Relaxed structures from a DFT study of HF adsorbed on aminated monoclinic HfO2(001), with 3.8 bridging NH2 and 3.8 bridging OH per nm²

They can include metastable forms and reference structures, such as a clean host or a free molecule. Learned potentials proposed many of the starting structures, and made any amorphous part.

A slab (FH25Hf32N8O64), relaxed in r2SCAN+rVV10 with the first 40 atoms held:
130
Lattice="10.179 0 0 0 10.3684 0 0 0 29" pbc="T T F"
H 4.284 1.05 5.001
H 9.373 1.047 5
H 4.287 6.232 5
H 9.374 6.232 5.001
H 3.098 2.048 5.49
H 8.188 2.046 5.488
H 3.101 7.231 5.486
H 8.187 7.23 5.488
N 3.767 1.36 5.815
N 8.857 1.359 5.814
N 3.769 6.543 5.813
N 8.856 6.543 5.814
O 4.429 3.962 6.258
O 9.518 3.962 6.258
O 4.428 9.146 6.258
O 9.518 9.146 6.258
H 0.518 0.019 6.366
H 5.608 0.019 6.365
H 0.519 5.203 6.365
H 5.607 5.203 6.369
O 1.145 0.739 6.639
O 6.234 0.739 6.64
O 1.146 5.925 6.638
O 6.234 5.923 6.642
Hf 2.993 4.974 7.156
Hf 8.082 4.974 7.157
Hf 2.992 10.159 7.157
Hf 8.082 10.158 7.157
Hf 5.071 2.413 7.383
Hf 10.161 2.412 7.382
Hf 5.071 7.597 7.383
Hf 10.16 7.596 7.383
O 1.775 3.385 7.637
O 6.864 3.384 7.637
O 1.775 8.568 7.637
O 6.864 8.569 7.637
O 3.574 1.24 8.471
O 8.664 1.239 8.471
O 3.574 6.424 8.47
O 8.663 6.423 8.471
O 4.04 3.9 8.78
O 9.125 3.894 8.781
O 4.039 9.08 8.769
O 9.127 9.078 8.77
O 0.789 1.684 9.307
O 5.872 1.693 9.328
O 0.788 6.862 9.317
O 5.871 6.874 9.338
Hf 2.462 2.776 9.652
Hf 7.548 2.784 9.668
Hf 2.464 7.955 9.65
Hf 7.555 7.961 9.658
Hf 4.7 0.219 10.099
Hf 9.78 0.232 10.101
Hf 4.711 5.402 10.126
Hf 9.784 5.408 10.11
O 1.309 4.285 10.381
O 6.417 4.303 10.392
O 1.31 9.477 10.356
O 6.408 9.482 10.364
O 3.136 1.334 11.031
O 8.209 1.338 11.051
O 3.13 6.516 11.062
O 8.213 6.517 11.061
O 3.621 3.84 11.339
O 3.617 9.019 11.315
O 8.709 9.029 11.323
O 8.72 3.854 11.359
O 0.362 0.918 11.962
O 5.428 0.86 12.007
O 5.425 6.039 12.049
O 0.362 6.083 11.981
Hf 2.055 10.157 12.23
Hf 2.043 4.946 12.269
Hf 7.173 4.956 12.325
Hf 7.145 10.129 12.266
Hf 4.318 2.403 12.709
Hf 9.369 2.402 12.742
Hf 4.266 7.577 12.717
Hf 9.354 7.564 12.718
O 6.015 3.45 13.027
O 5.949 8.65 13.028
O 0.851 8.716 13.038
O 0.886 3.491 13.069
O 2.738 1.276 13.584
O 7.791 1.275 13.612
O 7.793 6.48 13.649
O 2.669 6.455 13.655
O 3.207 3.931 13.908
O 3.164 9.134 13.861
O 8.252 9.117 13.884
O 8.305 3.956 13.983
O 10.119 1.668 14.654
O 4.975 1.819 14.746
O 10.084 6.974 14.657
O 4.869 7.029 14.778
Hf 1.628 8.014 14.907
Hf 1.695 2.69 14.955
Hf 6.788 2.769 14.996
Hf 6.726 7.928 14.973
Hf 3.779 0.203 15.196
Hf 8.831 0.178 15.218
Hf 3.733 5.361 15.22
Hf 8.853 5.459 15.443
O 5.56 4.469 15.606
O 0.4 4.124 15.728
O 0.52 9.609 15.739
O 5.627 9.65 15.696
H 6.191 5.214 15.891
H 1.148 10.33 16.014
H 6.256 10.363 15.989
O 2.347 1.19 16.131
O 7.436 1.214 16.14
O 7.215 6.369 16.124
O 2.24 6.426 16.222
N 8.077 8.934 16.528
N 3.007 8.973 16.491
N 2.97 3.823 16.576
N 7.917 3.819 16.642
H 0.583 4.384 16.637
H 1.459 6.165 16.749
H 3.697 8.286 16.768
H 3.664 3.137 16.854
H 8.745 8.24 16.854
H 8.537 3.126 17.043
F 9.875 6.063 17.137
H 2.511 9.241 17.333
H 7.556 9.221 17.349
H 2.489 4.076 17.432
H 7.359 4.183 17.406

A slab (FH25Hf32N8O64), relaxed in r2SCAN+rVV10 with the first 40 atoms held:
130
Lattice="10.179 0 0 0 10.3684 0 0 0 29" pbc="T T F"
H 4.284 1.05 5.001
H 9.373 1.047 5
H 4.287 6.232 5
H 9.374 6.232 5.001
H 3.098 2.048 5.49
H 8.188 2.046 5.488
H 3.101 7.231 5.486
H 8.187 7.23 5.488
N 3.767 1.36 5.815
N 8.857 1.359 5.814
N 3.769 6.543 5.813
N 8.856 6.543 5.814
O 4.429 3.962 6.258
O 9.518 3.962 6.258
O 4.428 9.146 6.258
O 9.518 9.146 6.258
H 0.518 0.019 6.366
H 5.608 0.019 6.365
H 0.519 5.203 6.365
H 5.607 5.203 6.369
O 1.145 0.739 6.639
O 6.234 0.739 6.64
O 1.146 5.925 6.638
O 6.234 5.923 6.642
Hf 2.993 4.974 7.156
Hf 8.082 4.974 7.157
Hf 2.992 10.159 7.157
Hf 8.082 10.158 7.157
Hf 5.071 2.413 7.383
Hf 10.161 2.412 7.382
Hf 5.071 7.597 7.383
Hf 10.16 7.596 7.383
O 1.775 3.385 7.637
O 6.864 3.384 7.637
O 1.775 8.568 7.637
O 6.864 8.569 7.637
O 3.574 1.24 8.471
O 8.664 1.239 8.471
O 3.574 6.424 8.47
O 8.663 6.423 8.471
O 4.038 3.896 8.769
O 9.129 3.895 8.769
O 4.034 9.083 8.779
O 9.134 9.081 8.773
O 0.789 1.684 9.327
O 5.865 1.695 9.333
O 0.782 6.874 9.322
O 5.87 6.881 9.328
Hf 7.553 2.774 9.649
Hf 2.469 2.775 9.659
Hf 2.457 7.967 9.66
Hf 7.555 7.962 9.653
Hf 4.693 0.223 10.116
Hf 9.803 0.216 10.116
Hf 4.698 5.408 10.104
Hf 9.782 5.408 10.101
O 6.414 4.309 10.349
O 1.316 4.296 10.357
O 1.327 9.481 10.396
O 6.411 9.493 10.352
O 8.225 1.33 11.043
O 3.123 6.523 11.042
O 8.218 6.518 11.041
O 3.115 1.334 11.087
O 3.624 3.837 11.315
O 8.707 3.839 11.318
O 3.625 9.034 11.347
O 8.719 9.022 11.323
O 0.353 0.873 12.025
O 5.426 0.858 12.009
O 5.416 6.045 12.009
O 0.349 6.061 11.991
Hf 2.068 4.965 12.237
Hf 7.135 4.948 12.255
Hf 2.077 10.138 12.322
Hf 7.14 10.117 12.258
Hf 4.287 2.386 12.734
Hf 9.346 2.385 12.696
Hf 4.284 7.599 12.726
Hf 9.388 7.581 12.713
O 0.858 3.496 13.024
O 5.974 3.467 13.007
O 0.91 8.646 13.037
O 6.008 8.607 12.991
O 7.782 1.263 13.595
O 7.81 6.447 13.598
O 2.712 6.459 13.603
O 2.68 1.279 13.739
O 3.165 3.949 13.859
O 8.267 3.924 13.893
O 8.282 9.106 13.883
O 3.226 9.13 13.951
O 4.971 1.826 14.681
O 10.032 1.807 14.713
O 4.975 6.974 14.74
O 10.065 6.971 14.726
Hf 1.606 2.82 14.901
Hf 6.77 2.748 14.984
Hf 1.696 7.926 14.977
Hf 6.787 7.903 14.953
Hf 8.818 0.196 15.209
Hf 3.76 5.378 15.2
Hf 8.844 5.383 15.215
Hf 3.82 0.254 15.389
O 5.642 9.599 15.567
O 5.616 4.439 15.689
O 0.538 4.463 15.699
O 0.469 9.563 15.674
H 1.172 5.188 15.982
H 6.24 5.155 15.982
H 6.202 10.284 16.009
O 7.419 1.227 16.125
O 2.323 6.356 16.127
O 7.415 6.385 16.129
H 1.049 10.26 16.059
O 2.023 1.199 16.247
N 3.002 3.72 16.48
N 8.037 8.992 16.544
N 8.085 3.815 16.555
N 2.919 8.956 16.566
H 3.744 3.085 16.77
H 3.629 8.288 16.849
H 8.728 3.103 16.879
H 8.705 8.311 16.886
H 2.37 1.426 17.118
F 4.369 0.991 17.171
H 2.533 4.028 17.326
H 7.501 9.301 17.347
H 7.561 4.12 17.367
H 2.441 9.207 17.424

A slab (FH25Hf32N8O64), relaxed in r2SCAN+rVV10 with the first 40 atoms held:
130
Lattice="10.179 0 0 0 10.3684 0 0 0 29" pbc="T T F"
H 4.284 1.05 5.001
H 9.373 1.047 5
H 4.287 6.232 5
H 9.374 6.232 5.001
H 3.098 2.048 5.49
H 8.188 2.046 5.488
H 3.101 7.231 5.486
H 8.187 7.23 5.488
N 3.767 1.36 5.815
N 8.857 1.359 5.814
N 3.769 6.543 5.813
N 8.856 6.543 5.814
O 4.429 3.962 6.258
O 9.518 3.962 6.258
O 4.428 9.146 6.258
O 9.518 9.146 6.258
H 0.518 0.019 6.366
H 5.608 0.019 6.365
H 0.519 5.203 6.365
H 5.607 5.203 6.369
O 1.145 0.739 6.639
O 6.234 0.739 6.64
O 1.146 5.925 6.638
O 6.234 5.923 6.642
Hf 2.993 4.974 7.156
Hf 8.082 4.974 7.157
Hf 2.992 10.159 7.157
Hf 8.082 10.158 7.157
Hf 5.071 2.413 7.383
Hf 10.161 2.412 7.382
Hf 5.071 7.597 7.383
Hf 10.16 7.596 7.383
O 1.775 3.385 7.637
O 6.864 3.384 7.637
O 1.775 8.568 7.637
O 6.864 8.569 7.637
O 3.574 1.24 8.471
O 8.664 1.239 8.471
O 3.574 6.424 8.47
O 8.663 6.423 8.471
O 4.038 3.894 8.771
O 9.128 3.897 8.771
O 4.045 9.083 8.772
O 9.121 9.077 8.793
O 0.783 1.685 9.321
O 5.875 1.692 9.328
O 0.785 6.872 9.317
O 5.87 6.879 9.328
Hf 2.461 7.965 9.645
Hf 2.464 2.773 9.653
Hf 7.558 2.776 9.655
Hf 7.543 7.967 9.674
Hf 4.719 0.218 10.113
Hf 9.787 0.226 10.114
Hf 4.698 5.402 10.102
Hf 9.78 5.418 10.107
O 1.312 4.301 10.359
O 6.408 4.295 10.362
O 1.314 9.479 10.365
O 6.436 9.501 10.385
O 3.146 1.333 11.043
O 3.129 6.524 11.036
O 8.214 1.334 11.061
O 8.214 6.532 11.056
O 3.617 3.844 11.327
O 8.711 3.848 11.322
O 3.622 9.027 11.316
O 8.722 9.049 11.409
O 0.362 0.887 11.984
O 5.445 0.862 12.027
O 5.432 6.049 11.995
O 0.338 6.076 11.999
Hf 2.037 4.935 12.259
Hf 7.15 4.944 12.261
Hf 2.056 10.132 12.263
Hf 7.178 10.162 12.333
Hf 4.281 2.391 12.709
Hf 9.382 2.397 12.713
Hf 4.257 7.564 12.671
Hf 9.389 7.592 12.763
O 0.895 3.473 13.025
O 5.968 3.482 13.035
O 5.992 8.626 12.978
O 0.902 8.655 13.04
O 2.716 1.254 13.602
O 7.819 1.311 13.648
O 2.709 6.434 13.592
O 7.781 6.453 13.623
O 3.18 3.906 13.904
O 8.283 3.961 13.901
O 3.215 9.097 13.889
O 8.261 9.142 14.104
O 4.956 1.81 14.719
O 10.086 1.793 14.65
O 4.955 6.949 14.683
O 10.1 6.939 14.714
Hf 6.69 7.922 14.868
Hf 1.693 2.717 14.994
Hf 6.757 2.752 14.963
Hf 1.711 7.918 14.975
Hf 3.793 0.185 15.219
Hf 3.736 5.357 15.214
Hf 8.835 5.415 15.245
Hf 8.924 0.347 15.464
O 0.502 4.424 15.677
O 5.62 4.471 15.711
O 0.549 9.52 15.696
O 5.702 9.573 15.721
H 6.31 0.012 15.932
H 1.125 5.131 15.981
O 2.39 1.2 16.122
O 7.219 1.178 16.119
H 6.208 5.154 16.088
O 2.338 6.386 16.135
H 1.111 10.201 16.127
O 7.525 6.633 16.182
N 2.972 3.804 16.566
N 8.057 3.813 16.551
N 3.042 8.974 16.551
H 3.614 3.094 16.899
H 8.754 3.137 16.863
H 3.702 8.273 16.867
F 9.7 1.092 17.153
H 8.235 8.158 17.178
N 8.343 9.173 17.238
H 7.519 4.041 17.38
H 2.445 4.118 17.372
H 2.541 9.283 17.376
H 9.176 9.383 17.779
H 7.557 9.553 17.755

A slab (FH25Hf32N8O64), relaxed in r2SCAN+rVV10 with the first 40 atoms held:
130
Lattice="10.179 0 0 0 10.3684 0 0 0 29" pbc="T T F"
H 4.284 1.05 5.001
H 9.373 1.047 5
H 4.287 6.232 5
H 9.374 6.232 5.001
H 3.098 2.048 5.49
H 8.188 2.046 5.488
H 3.101 7.231 5.486
H 8.187 7.23 5.488
N 3.767 1.36 5.815
N 8.857 1.359 5.814
N 3.769 6.543 5.813
N 8.856 6.543 5.814
O 4.429 3.962 6.258
O 9.518 3.962 6.258
O 4.428 9.146 6.258
O 9.518 9.146 6.258
H 0.518 0.019 6.366
H 5.608 0.019 6.365
H 0.519 5.203 6.365
H 5.607 5.203 6.369
O 1.145 0.739 6.639
O 6.234 0.739 6.64
O 1.146 5.925 6.638
O 6.234 5.923 6.642
Hf 2.993 4.974 7.156
Hf 8.082 4.974 7.157
Hf 2.992 10.159 7.157
Hf 8.082 10.158 7.157
Hf 5.071 2.413 7.383
Hf 10.161 2.412 7.382
Hf 5.071 7.597 7.383
Hf 10.16 7.596 7.383
O 1.775 3.385 7.637
O 6.864 3.384 7.637
O 1.775 8.568 7.637
O 6.864 8.569 7.637
O 3.574 1.24 8.471
O 8.664 1.239 8.471
O 3.574 6.424 8.47
O 8.663 6.423 8.471
O 4.039 3.896 8.773
O 9.126 3.896 8.774
O 4.041 9.082 8.774
O 9.127 9.082 8.776
O 0.78 1.693 9.328
O 5.873 1.688 9.329
O 0.781 6.876 9.328
O 5.872 6.874 9.327
Hf 2.466 2.773 9.655
Hf 7.554 2.776 9.657
Hf 2.464 7.962 9.654
Hf 7.551 7.963 9.66
Hf 4.705 0.22 10.115
Hf 9.787 0.224 10.11
Hf 4.698 5.406 10.106
Hf 9.785 5.408 10.108
O 1.318 4.297 10.364
O 6.408 4.295 10.37
O 1.326 9.496 10.355
O 6.413 9.484 10.38
O 3.128 6.516 11.041
O 8.214 6.52 11.049
O 3.132 1.332 11.05
O 8.215 1.334 11.056
O 3.621 3.837 11.328
O 8.711 3.838 11.332
O 3.627 9.024 11.326
O 8.718 9.03 11.334
O 0.338 0.867 12.017
O 5.434 0.867 12.026
O 0.333 6.045 12.007
O 5.433 6.054 12.005
Hf 2.049 4.946 12.259
Hf 7.146 4.948 12.27
Hf 2.054 10.129 12.263
Hf 7.163 10.14 12.289
Hf 4.279 2.395 12.719
Hf 9.369 2.4 12.724
Hf 4.294 7.584 12.707
Hf 9.376 7.59 12.72
O 0.887 3.465 13.037
O 5.967 3.474 13.04
O 0.922 8.61 12.984
O 5.993 8.646 13.03
O 2.695 1.271 13.617
O 7.803 1.291 13.638
O 2.725 6.452 13.598
O 7.788 6.469 13.613
O 3.179 3.934 13.896
O 8.27 3.951 13.904
O 3.199 9.121 13.896
O 8.288 9.145 13.92
O 4.978 6.986 14.728
O 10.075 6.963 14.711
O 4.927 1.825 14.755
O 10.038 1.82 14.751
Hf 1.675 2.755 14.975
Hf 6.745 2.758 14.983
Hf 1.692 7.906 14.95
Hf 6.763 7.955 14.97
Hf 3.741 0.203 15.232
Hf 3.762 5.385 15.215
Hf 8.827 5.419 15.229
Hf 8.841 0.258 15.314
O 0.536 9.579 15.572
O 0.51 4.434 15.706
O 5.618 4.46 15.72
O 5.597 9.61 15.702
H 1.147 10.292 15.886
H 1.138 5.15 15.988
H 6.238 5.183 16.005
H 6.22 10.326 16.02
O 2.275 1.202 16.146
O 7.286 1.209 16.134
O 2.33 6.384 16.13
O 7.406 6.449 16.144
F 8.026 8.989 16.399
N 2.985 3.8 16.545
N 8.073 3.816 16.549
N 2.97 8.986 16.551
H 8.799 3.165 16.823
H 3.653 3.11 16.865
H 3.641 8.299 16.875
H 2.479 4.122 17.362
H 7.572 4.082 17.389
H 2.436 9.271 17.363
N 9.609 0.677 17.531
H 0.377 1.045 17.602
H 8.96 1.275 18.028
H 9.592 10.134 17.977

A slab (FH25Hf32N8O64), relaxed in r2SCAN+rVV10 with the first 40 atoms held:
130
Lattice="10.179 0 0 0 10.3684 0 0 0 29" pbc="T T F"
H 4.284 1.05 5.001
H 9.373 1.047 5
H 4.287 6.232 5
H 9.374 6.232 5.001
H 3.098 2.048 5.49
H 8.188 2.046 5.488
H 3.101 7.231 5.486
H 8.187 7.23 5.488
N 3.767 1.36 5.815
N 8.857 1.359 5.814
N 3.769 6.543 5.813
N 8.856 6.543 5.814
O 4.429 3.962 6.258
O 9.518 3.962 6.258
O 4.428 9.146 6.258
O 9.518 9.146 6.258
H 0.518 0.019 6.366
H 5.608 0.019 6.365
H 0.519 5.203 6.365
H 5.607 5.203 6.369
O 1.145 0.739 6.639
O 6.234 0.739 6.64
O 1.146 5.925 6.638
O 6.234 5.923 6.642
Hf 2.993 4.974 7.156
Hf 8.082 4.974 7.157
Hf 2.992 10.159 7.157
Hf 8.082 10.158 7.157
Hf 5.071 2.413 7.383
Hf 10.161 2.412 7.382
Hf 5.071 7.597 7.383
Hf 10.16 7.596 7.383
O 1.775 3.385 7.637
O 6.864 3.384 7.637
O 1.775 8.568 7.637
O 6.864 8.569 7.637
O 3.574 1.24 8.471
O 8.664 1.239 8.471
O 3.574 6.424 8.47
O 8.663 6.423 8.471
O 4.038 3.894 8.77
O 9.129 3.894 8.769
O 4.035 9.079 8.782
O 9.129 9.084 8.78
O 0.782 1.689 9.336
O 5.877 1.679 9.318
O 0.782 6.877 9.327
O 5.878 6.869 9.309
Hf 2.466 2.777 9.657
Hf 7.554 2.77 9.651
Hf 2.458 7.968 9.668
Hf 7.552 7.96 9.652
Hf 4.695 0.224 10.111
Hf 9.801 0.217 10.126
Hf 4.691 5.417 10.101
Hf 9.79 5.403 10.1
O 1.318 4.297 10.364
O 6.4 4.294 10.356
O 1.327 9.487 10.392
O 6.4 9.47 10.38
O 8.226 6.518 11.031
O 3.123 1.332 11.061
O 8.219 1.331 11.062
O 3.119 6.522 11.05
O 3.62 3.845 11.323
O 8.706 3.835 11.315
O 8.711 9.024 11.339
O 3.63 9.038 11.358
O 0.336 0.855 12.049
O 5.452 0.898 11.982
O 0.339 6.044 12.006
O 5.45 6.101 11.963
Hf 7.145 4.973 12.23
Hf 2.056 4.944 12.266
Hf 2.084 10.139 12.325
Hf 7.133 10.13 12.269
Hf 4.265 2.38 12.718
Hf 9.356 2.393 12.717
Hf 4.279 7.587 12.742
Hf 9.408 7.587 12.71
O 0.86 3.465 13.028
O 5.942 3.53 13.038
O 0.926 8.634 13.027
O 5.976 8.674 13.068
O 2.704 1.295 13.649
O 2.701 6.459 13.612
O 7.828 6.459 13.584
O 7.758 1.271 13.655
O 3.162 3.932 13.884
O 8.254 3.95 13.861
O 8.297 9.115 13.907
O 3.216 9.139 13.983
O 4.994 1.791 14.657
O 5.029 6.853 14.655
O 10.065 7.003 14.746
O 9.959 1.844 14.778
Hf 6.718 2.829 14.908
Hf 1.637 2.743 14.974
Hf 6.784 7.873 14.954
Hf 1.7 7.953 14.996
Hf 8.823 0.176 15.221
Hf 3.742 5.362 15.218
Hf 8.87 5.387 15.196
Hf 3.764 0.275 15.443
O 0.471 9.653 15.607
O 5.61 4.425 15.738
O 0.538 4.465 15.696
O 5.492 9.31 15.724
H 1.102 0.03 15.891
H 6.238 5.146 16.013
H 1.168 5.178 15.989
O 2.126 1.184 16.124
O 2.347 6.398 16.14
O 7.437 6.374 16.131
O 7.331 1.241 16.223
N 2.988 3.749 16.527
N 8.096 3.789 16.491
N 2.829 9.002 16.642
N 8.06 9.006 16.575
H 5.676 9.575 16.631
H 6.551 0.981 16.752
H 8.786 3.101 16.77
H 3.657 3.056 16.853
H 8.754 8.319 16.852
H 3.449 8.309 17.041
F 4.787 0.876 17.138
H 2.467 4.037 17.349
H 7.6 4.058 17.333
H 7.579 9.257 17.431
H 2.272 9.366 17.407
